Relaxed crystal structures

Ag2V3PoS6 (P-62m), relaxed in r2SCAN:
{"group": "P-62m", "cell": {"a": 5.603, "c": 8.131}, "sites": [["Ag", "2c", "1/3", "2/3", 0], ["V", "3g", 0.3442, 0, 0.5], ["Po", "1a", 0, 0, 0], ["S", "2e", 0, 0, 0.332], ["S", "4h", "1/3", "2/3", 0.3186]]}

AgFeS2 (I-42d), relaxed in r2SCAN:
{"group": "I-42d", "cell": {"a": 5.653, "c": 10.402}, "sites": [["Ag", "4a", 0, 0, 0], ["Fe", "4b", 0, 0, 0.5], ["S", "8d", 0.2947, 0.25, 0.125]]}

AgMn2FeS4 (I-42m), relaxed in r2SCAN:
{"group": "I-42m", "cell": {"a": 5.615, "c": 10.65}, "sites": [["Ag", "2a", 0, 0, 0], ["Fe", "2b", 0, 0, 0.5], ["Mn", "4d", 0, 0.5, 0.25], ["S", "8i", 0.2712, 0.2712, 0.1268]]}

AgMn2FeS4 (I-42m), relaxed in HSE06:
{"group": "I-42m", "cell": {"a": 5.681, "c": 10.773}, "sites": [["Ag", "2a", 0, 0, 0], ["Fe", "2b", 0, 0, 0.5], ["Mn", "4d", 0, 0.5, 0.25], ["S", "8i", 0.2717, 0.2717, 0.1254]]}

Ag2Fe4S7 (C2), relaxed in r2SCAN:
{"group": "C2", "cell": {"a": 11.74, "b": 5.552, "c": 8.569, "beta": 100.25}, "sites": [["Fe", "4c", 0.2178, 0.5058, 0.1332], ["Fe", "4c", 0.9343, 0.5, 0.2775], ["Ag", "4c", 0.1416, 0.0023, 0.4145], ["S", "4c", 0.074, 0.2962, 0.1976], ["S", "4c", 0.2989, 0.7456, 0.3319], ["S", "2b", 0, 0.707, 0.5], ["S", "4c", 0.8538, 0.7543, 0.0764]]}

Ag2Fe4Se2S5 (C2), relaxed in r2SCAN:
{"group": "C2", "cell": {"a": 11.838, "b": 5.618, "c": 8.685, "beta": 99.94}, "sites": [["Fe", "4c", 0.215, 0.503, 0.1427], ["Fe", "4c", 0.9365, 0.4862, 0.2846], ["Ag", "4c", 0.1415, -0.0034, 0.4186], ["S", "4c", 0.0744, 0.2855, 0.2024], ["S", "4c", 0.2974, 0.7433, 0.3349], ["S", "2b", 0, 0.7004, 0.5], ["Se", "4c", 0.8619, 0.76, 0.0751]]}

Ag2Fe4Se2S5 (C2), relaxed in r2SCAN:
{"group": "C2", "cell": {"a": 11.981, "b": 5.573, "c": 8.678, "beta": 100.73}, "sites": [["Fe", "4c", 0.2214, 0.5118, 0.1309], ["Fe", "4c", 0.9304, 0.5058, 0.2801], ["Ag", "4c", 0.1469, -0.0091, 0.4256], ["Se", "4c", 0.0722, 0.2843, 0.1935], ["S", "4c", 0.2988, 0.7478, 0.3308], ["S", "2b", 0, 0.7082, 0.5], ["S", "4c", 0.8529, 0.7555, 0.0772]]}
